Relaxed structures: Fm-3m CoSi2(110) on Fm-3m SrO(100)

2 cells of CoSi2(110) on 3 of SrO(100), with [1-10] along [011]; the film is strained by +2.9% and −3.0% in the plane and −0.2% along its normal. The learned potential PET-MAD placed the film on the substrate, for up to three pairs of terminations. DFT then relaxed up to 6 Å on each side of the interface, with the rest of the substrate held and the rest of the film rigid, and the same atoms of each slab alone.

The interface (14 Co, 21 O, 28 Si and 21 Sr atoms), relaxed in r2SCAN+rVV10:
84
Lattice="3.6408 0 0 0 10.9224 0 0 0 43.2" pbc="T T F"
Sr 3.64 0 6.697
Sr 3.64 3.641 6.697
Sr 3.64 7.282 6.697
O 1.819 1.816 6.768
O 1.819 5.457 6.768
O 1.819 9.098 6.768
O 3.639 0.001 9.248
Sr 1.821 1.822 9.247
O 3.639 3.642 9.248
Sr 1.821 5.463 9.247
O 3.639 7.283 9.248
Sr 1.821 9.104 9.247
Sr 0 0 11.828
O 1.82 1.82 11.828
Sr 0 3.641 11.828
O 1.82 5.461 11.828
Sr 0 7.282 11.828
O 1.82 9.102 11.828
O 0 0 14.403
Sr 1.82 1.82 14.403
O 0 3.641 14.403
Sr 1.82 5.461 14.403
O 0 7.282 14.403
Sr 1.82 9.102 14.403
Sr 0 0 16.977
O 1.82 1.82 16.977
Sr 0 3.641 16.977
O 1.82 5.461 16.977
Sr 0 7.282 16.977
O 1.82 9.102 16.977
Sr 1.819 1.821 19.545
Sr 1.819 5.473 19.534
O 3.64 7.282 19.517
Sr 1.819 9.091 19.534
O 3.64 0.074 19.608
O 3.64 3.567 19.608
O 1.818 5.452 21.923
O 1.818 9.112 21.924
Sr 3.639 7.282 22.131
Sr 3.639 3.761 22.207
Sr 3.639 10.802 22.207
O 1.815 1.821 22.7
Co 1.812 1.822 24.664
Si 3.631 0.414 25.242
Si 3.631 3.231 25.242
Co 1.81 7.284 25.228
Si 3.631 5.838 25.262
Si 3.631 8.729 25.262
Si 1.81 0.541 27.015
Si 1.81 3.104 27.015
Co 3.631 4.48 27.1
Si 1.81 5.924 27.073
Si 1.81 8.643 27.073
Co 3.631 10.087 27.1
Co 1.81 1.822 28.91
Si 3.63 5.878 28.94
Co 1.81 7.283 28.932
Si 3.63 8.688 28.94
Si 3.63 0.433 28.983
Si 3.63 3.211 28.983
Si 1.809 0.485 30.821
Si 1.81 3.159 30.822
Co 3.63 4.552 30.821
Si 1.809 5.947 30.821
Si 1.81 8.62 30.822
Co 3.63 10.014 30.821
Si 3.629 0.427 32.674
Co 1.807 1.822 32.702
Si 3.629 3.221 32.675
Si 3.629 5.889 32.674
Co 1.807 7.283 32.702
Si 3.629 8.683 32.675
Si 1.809 0.5 34.568
Si 1.809 3.149 34.568
Co 3.628 4.554 34.554
Si 1.809 5.962 34.568
Si 1.809 8.611 34.568
Co 3.628 10.015 34.554
Si 3.624 3.162 36.348
Si 3.624 8.623 36.348
Si 3.624 0.486 36.352
Co 1.802 1.825 36.425
Si 3.624 5.947 36.352
Co 1.802 7.286 36.425

The strained slab of Fm-3m CoSi2(110) alone (14 Co and 28 Si atoms), relaxed in r2SCAN+rVV10:
42
Lattice="3.6408 0 0 0 10.9224 0 0 0 25.6" pbc="T T F"
Co 1.806 1.792 7.143
Co 1.806 7.315 7.143
Si 3.626 0.369 7.233
Si 3.626 8.738 7.233
Si 3.626 3.134 7.252
Si 3.626 5.973 7.252
Si 1.806 0.491 9.045
Si 1.806 3.143 9.025
Co 3.626 4.554 9.013
Si 1.806 5.964 9.025
Si 1.806 8.615 9.045
Co 3.626 10.014 9.123
Si 3.626 0.452 10.944
Co 1.806 1.842 10.915
Si 3.626 3.234 10.917
Si 3.627 5.873 10.917
Co 1.806 7.265 10.915
Si 3.627 8.654 10.944
Si 1.806 0.486 12.796
Si 1.806 3.159 12.797
Co 3.627 4.553 12.796
Si 1.806 5.947 12.796
Si 1.806 8.62 12.797
Co 3.627 10.014 12.796
Si 3.625 0.428 14.649
Si 3.625 5.889 14.649
Co 1.804 1.822 14.677
Si 3.625 3.222 14.65
Co 1.804 7.283 14.677
Si 3.625 8.683 14.65
Si 1.805 0.501 16.543
Si 1.805 3.15 16.543
Co 3.624 4.554 16.53
Si 1.805 5.962 16.543
Si 1.805 8.611 16.543
Co 3.624 10.015 16.53
Si 3.62 0.486 18.327
Si 3.621 3.162 18.324
Si 3.62 5.948 18.327
Si 3.621 8.623 18.324
Co 1.798 1.825 18.4
Co 1.798 7.287 18.4
